Relaxed surfaces of Pd4AlIn3 (R3)

Miller indices refer to the conventional cell with roughly a = 7.2 Å, c = 8.9 Å. A slab's termination, or an adsorbate's site, needn't be the most stable one. Unless it was free, the lattice is the bulk crystal's, which may come from another functional.

A (10-11) slab (2 Al, 6 In and 8 Pd atoms), relaxed in r2SCAN with the first 8 atoms held:
16
Lattice="5.1493 0 0 -0.1124 5.148 0 0 0 23.161" pbc="T T F"
In 0.668 3.323 6.038
Pd 3.283 4.267 6.28
In 3.302 1.667 6.857
Pd 0.693 0.681 7.11
Pd 1.833 3.423 8.559
Al 4.259 4.353 8.623
In 1.766 0.854 9.594
Pd 4.397 1.929 9.551
Pd 3.408 4.505 11.076
In 0.836 3.435 11.215
In 3.416 1.881 12.089
Pd 0.818 0.773 12.257
Pd 1.929 3.543 13.74
Al 4.405 4.407 13.768
Pd 4.593 1.959 14.485
In 2.04 0.963 14.779

A (10-11) slab (2 Al, 6 In and 8 Pd atoms), relaxed in r2SCAN with the first 8 atoms held:
16
Lattice="5.1493 0 0 -0.1124 5.148 0 0 0 23.161" pbc="T T F"
In 2.009 0.94 5.863
Pd 4.571 1.944 6.125
Pd 1.903 3.523 6.917
Al 4.391 4.385 6.876
Pd 0.77 0.787 8.392
In 3.421 1.841 8.519
In 0.816 3.439 9.448
Pd 3.382 4.472 9.594
In 1.775 0.862 11.074
Pd 4.379 1.928 11.142
Pd 1.778 3.411 12.03
Al 4.279 4.387 11.985
Pd 0.678 0.698 13.545
In 3.277 1.69 13.808
Pd 3.253 4.288 14.31
In 0.641 3.339 14.583

A (10-11) slab with C added as an adsorbate (4 Al, 1 C, 12 In and 16 Pd atoms), relaxed in r2SCAN with the first 16 atoms held:
33
Lattice="5.0369 5.148 0 -5.2616 5.148 0 0 0 23.161" pbc="T T F"
In 0.668 3.323 6.038
In 0.555 8.471 6.038
Pd -1.866 4.267 6.28
Pd 3.283 4.267 6.28
In -1.96 6.815 6.857
In 3.19 6.815 6.857
Pd -4.568 5.829 7.11
Pd 0.581 5.829 7.11
Pd -3.316 3.423 8.559
Pd 1.833 3.423 8.559
Al -0.891 4.353 8.623
Al 4.259 4.353 8.623
Pd -0.753 1.929 9.551
In -3.496 6.003 9.594
In 1.653 6.003 9.594
Pd -0.865 7.077 9.551
Pd -1.736 4.513 11.127
Pd 3.429 4.513 11.066
In 0.832 3.455 11.241
In 0.73 8.583 11.163
In -1.718 1.857 12.13
In -1.855 7.078 12.102
Pd -4.424 5.926 12.243
Pd 0.744 5.982 12.295
Pd -3.355 3.52 13.73
Al -1.037 4.356 13.703
Pd 2.012 3.652 13.82
Al -0.825 9.593 13.824
C 0.569 5.217 14.315
Pd -0.445 1.951 14.507
Pd -0.655 7.087 14.503
In -3.21 6.148 14.824
In 2.176 6.362 15.23

A (10-11) slab with C added as an adsorbate (4 Al, 1 C, 12 In and 16 Pd atoms), relaxed in r2SCAN with the first 16 atoms held:
33
Lattice="5.0369 5.148 0 -5.2616 5.148 0 0 0 23.161" pbc="T T F"
In 0.668 3.323 6.038
In 0.555 8.471 6.038
Pd -1.866 4.267 6.28
Pd 3.283 4.267 6.28
In -1.96 6.815 6.857
In 3.19 6.815 6.857
Pd -4.568 5.829 7.11
Pd 0.581 5.829 7.11
Pd -3.316 3.423 8.559
Pd 1.833 3.423 8.559
Al -0.891 4.353 8.623
Al 4.259 4.353 8.623
Pd -0.753 1.929 9.551
In -3.496 6.003 9.594
In 1.653 6.003 9.594
Pd -0.865 7.077 9.551
Pd -1.75 4.52 11.092
Pd 3.439 4.511 11.1
In 0.83 3.451 11.153
In 0.727 8.591 11.21
In -1.727 1.87 12.115
In -1.821 7.057 12.124
Pd 0.727 5.95 12.203
Pd -4.393 5.939 12.258
Pd 1.738 3.735 13.708
Al -0.798 4.408 13.689
Pd -3.2 3.562 13.755
Al -0.698 9.68 13.913
C -1.805 8.078 14.411
Pd -0.404 1.969 14.503
Pd -0.393 6.705 14.632
In -3.154 6.108 14.881
In 2.18 6.189 14.985

A (10-11) slab (4 Al, 12 In and 16 Pd atoms), relaxed in r2SCAN with the first 16 atoms held:
32
Lattice="5.0369 5.148 0 -5.2616 5.148 0 0 0 23.161" pbc="T T F"
In 0.668 3.323 6.038
In 0.555 8.471 6.038
Pd -1.866 4.267 6.28
Pd 3.283 4.267 6.28
In -1.96 6.815 6.857
In 3.19 6.815 6.857
Pd -4.568 5.829 7.11
Pd 0.581 5.829 7.11
Pd -3.316 3.423 8.559
Pd 1.833 3.423 8.559
Al -0.891 4.353 8.623
Al 4.259 4.353 8.623
Pd -0.753 1.929 9.551
In -3.496 6.003 9.594
In 1.653 6.003 9.594
Pd -0.865 7.077 9.551
Pd -1.735 4.508 11.076
Pd 3.413 4.51 11.08
In 0.842 3.437 11.205
In 0.728 8.585 11.204
In -1.727 1.881 12.088
In -1.839 7.027 12.09
Pd -4.437 5.925 12.259
Pd 0.71 5.923 12.259
Pd -3.208 3.562 13.731
Pd 1.941 3.561 13.733
Al -0.744 4.421 13.751
Al -0.852 9.566 13.751
Pd -0.548 1.982 14.483
Pd -0.659 7.126 14.486
In -3.216 6.134 14.793
In 1.932 6.137 14.792

A (10-11) slab with CH3 added as an adsorbate (4 Al, 1 C, 3 H, 12 In and 16 Pd atoms), relaxed in r2SCAN with the first 16 atoms held:
36
Lattice="5.0369 5.148 0 -5.2616 5.148 0 0 0 23.161" pbc="T T F"
In -3.252 6.088 5.863
In 1.897 6.088 5.863
Pd -0.579 1.944 6.125
Pd -0.691 7.092 6.125
Pd -3.247 3.523 6.917
Pd 1.903 3.523 6.917
Al -0.758 4.385 6.876
Al -0.871 9.533 6.876
Pd 0.77 0.787 8.392
Pd 0.658 5.935 8.392
In -1.729 1.841 8.519
In -1.841 6.989 8.519
In 0.816 3.439 9.448
In 0.703 8.587 9.448
Pd -1.767 4.472 9.594
Pd 3.382 4.472 9.594
Pd -0.782 1.927 11.12
In -3.472 6.044 11.051
In 1.658 6.003 11.069
Pd -0.882 7.101 11.134
Pd -3.372 3.423 12.003
Al -0.872 4.372 12.006
Al 4.259 4.403 11.963
Pd 1.676 3.421 12.149
Pd 0.664 0.761 13.484
Pd 0.541 5.898 13.525
In -1.998 6.913 13.787
In 3.183 6.923 13.781
Pd -1.924 4.369 14.291
Pd 3.289 4.375 14.273
In 0.532 8.551 14.553
In 0.665 3.503 14.832
C 0.89 3.074 16.968
H 1.013 1.999 17.089
H 1.766 3.594 17.352
H -0.002 3.408 17.496

A (10-11) slab with CH3 added as an adsorbate (4 Al, 1 C, 3 H, 12 In and 16 Pd atoms), relaxed in r2SCAN with the first 16 atoms held:
36
Lattice="5.0369 5.148 0 -5.2616 5.148 0 0 0 23.161" pbc="T T F"
In 0.668 3.323 6.038
In 0.555 8.471 6.038
Pd -1.866 4.267 6.28
Pd 3.283 4.267 6.28
In -1.96 6.815 6.857
In 3.19 6.815 6.857
Pd -4.568 5.829 7.11
Pd 0.581 5.829 7.11
Pd -3.316 3.423 8.559
Pd 1.833 3.423 8.559
Al -0.891 4.353 8.623
Al 4.259 4.353 8.623
Pd -0.753 1.929 9.551
In -3.496 6.003 9.594
In 1.653 6.003 9.594
Pd -0.865 7.077 9.551
Pd -1.732 4.508 11.064
Pd 3.415 4.507 11.072
In 0.841 3.431 11.2
In 0.717 8.614 11.198
In -1.727 1.875 12.067
In -1.85 7.014 12.113
Pd 0.712 5.935 12.225
Pd -4.416 5.935 12.372
Pd -3.188 3.572 13.685
Pd 1.945 3.563 13.701
Al -0.757 4.466 13.722
Al -0.872 9.574 13.756
Pd -0.6 2.071 14.462
Pd -0.626 7.149 14.46
In 1.938 6.133 14.756
In -3.261 6.172 14.928
C -3.334 5.924 17.099
H -3.824 4.976 17.316
H 1.367 1.601 17.535
H -2.318 5.916 17.49
